Relaxed crystal structures

B2S2O9 (C2), relaxed in HSE06+D3:
{"group": "C2", "cell": {"a": 7.758, "b": 4.168, "c": 8.646, "beta": 94.68}, "sites": [["B", "4c", 0.0018, 0, 0.8563], ["S", "4c", 0.1681, 0.4988, 0.7347], ["O", "2a", 0, 0.8592, 0], ["O", "4c", 0.0382, 0.7652, 0.7331], ["O", "4c", 0.1302, 0.2669, 0.8616], ["O", "4c", 0.1661, 0.1554, 0.2035], ["O", "4c", 0.1694, 0.3563, 0.5883]]}

Pb3P4O13 (P-1), relaxed in HSE06+D3:
{"group": "P-1", "cell": {"a": 7.317, "b": 7.8, "c": 10.163, "alpha": 101.79, "beta": 104.24, "gamma": 94.45}, "sites": [["Pb", "2i", 0.1952, 0.2294, 0.1487], ["Pb", "2i", 0.2531, 0.0209, 0.7694], ["Pb", "2i", 0.2937, 0.7716, 0.3832], ["P", "2i", 0.1375, 0.459, 0.8622], ["P", "2i", 0.1666, 0.1972, 0.4906], ["P", "2i", 0.3146, 0.8045, 0.0313], ["P", "2i", 0.3601, 0.5354, 0.6622], ["O", "2i", 0.0372, 0.1754, 0.5819], ["O", "2i", 0.0384, 0.4844, 0.2178], ["O", "2i", 0.0742, 0.1479, 0.3348], ["O", "2i", 0.1161, 0.282, 0.8953], ["O", "2i", 0.1559, 0.8874, 0.947], ["O", "2i", 0.2288, 0.5971, 0.0054], ["O", "2i", 0.2329, 0.409, 0.5228], ["O", "2i", 0.2995, 0.4632, 0.7832], ["O", "2i", 0.3188, 0.7174, 0.6559], ["O", "2i", 0.3468, 0.112, 0.5297], ["O", "2i", 0.3486, 0.8783, 0.1867], ["O", "2i", 0.4357, 0.493, 0.3172], ["O", "2i", 0.4919, 0.8085, 0.9831]]}

K3CaHP2O8 (C2/m), relaxed in HSE06+D3:
{"group": "C2/m", "cell": {"a": 9.789, "b": 5.675, "c": 7.319, "beta": 94.37}, "sites": [["K", "2a", 0, 0, 0], ["K", "4i", 0.3317, 0, 0.3124], ["Ca", "2c", 0, 0, 0.5], ["H", "2b", 0, 0.5, 0], ["P", "4i", 0.3378, 0, 0.7545], ["O", "4i", 0.1819, 0, 0.7244], ["O", "4i", 0.3786, 0, 0.9648], ["O", "8j", 0.1012, 0.2793, 0.3283]]}

K3CaHP2O8 (Cm), relaxed in HSE06+D3:
{"group": "Cm", "cell": {"a": 9.794, "b": 5.674, "c": 7.329, "beta": 94.05}, "sites": [["K", "2a", 0, 0, 0], ["K", "2a", 0.3277, 0, 0.3106], ["K", "2a", 0.6634, 0, 0.6851], ["Ca", "2a", -0.0045, 0, 0.4932], ["H", "2a", 0.4765, 0, 0.9919], ["P", "2a", 0.332, 0, 0.7476], ["P", "2a", 0.6582, 0, 0.2394], ["O", "2a", 0.177, 0, 0.7192], ["O", "2a", 0.8143, 0, 0.273], ["O", "2a", 0.3688, 0, 0.9611], ["O", "2a", 0.6175, 0, 0.0321], ["O", "4b", 0.0977, 0.2793, 0.3254], ["O", "4b", 0.8949, 0.2791, 0.6695]]}

Rb2Na3InO4 (Pnnm), relaxed in HSE06+D3:
{"group": "Pnnm", "cell": {"a": 9.401, "b": 9.6, "c": 7.351}, "sites": [["Rb", "4e", 0, 0, 0.245], ["Rb", "4g", 0.2654, 0.2576, 0], ["Na", "4g", 0.2634, 0.9191, 0], ["Na", "8h", 0.0182, 0.3525, 0.2505], ["In", "4g", 0.2232, 0.6274, 0], ["O", "4g", 0.0605, 0.7748, 0], ["O", "4g", 0.4199, 0.7245, 0], ["O", "8h", 0.1934, 0.5171, 0.2354]]}

Mg6GeO8 (Fm-3m), relaxed in HSE06+D3:
{"group": "Fm-3m", "cell": {"a": 8.29}, "sites": [["Mg", "24d", 0, 0.25, 0.25], ["Ge", "4a", 0, 0, 0], ["O", "8c", 0.25, 0.25, 0.25], ["O", "24e", 0.2284, 0, 0]]}
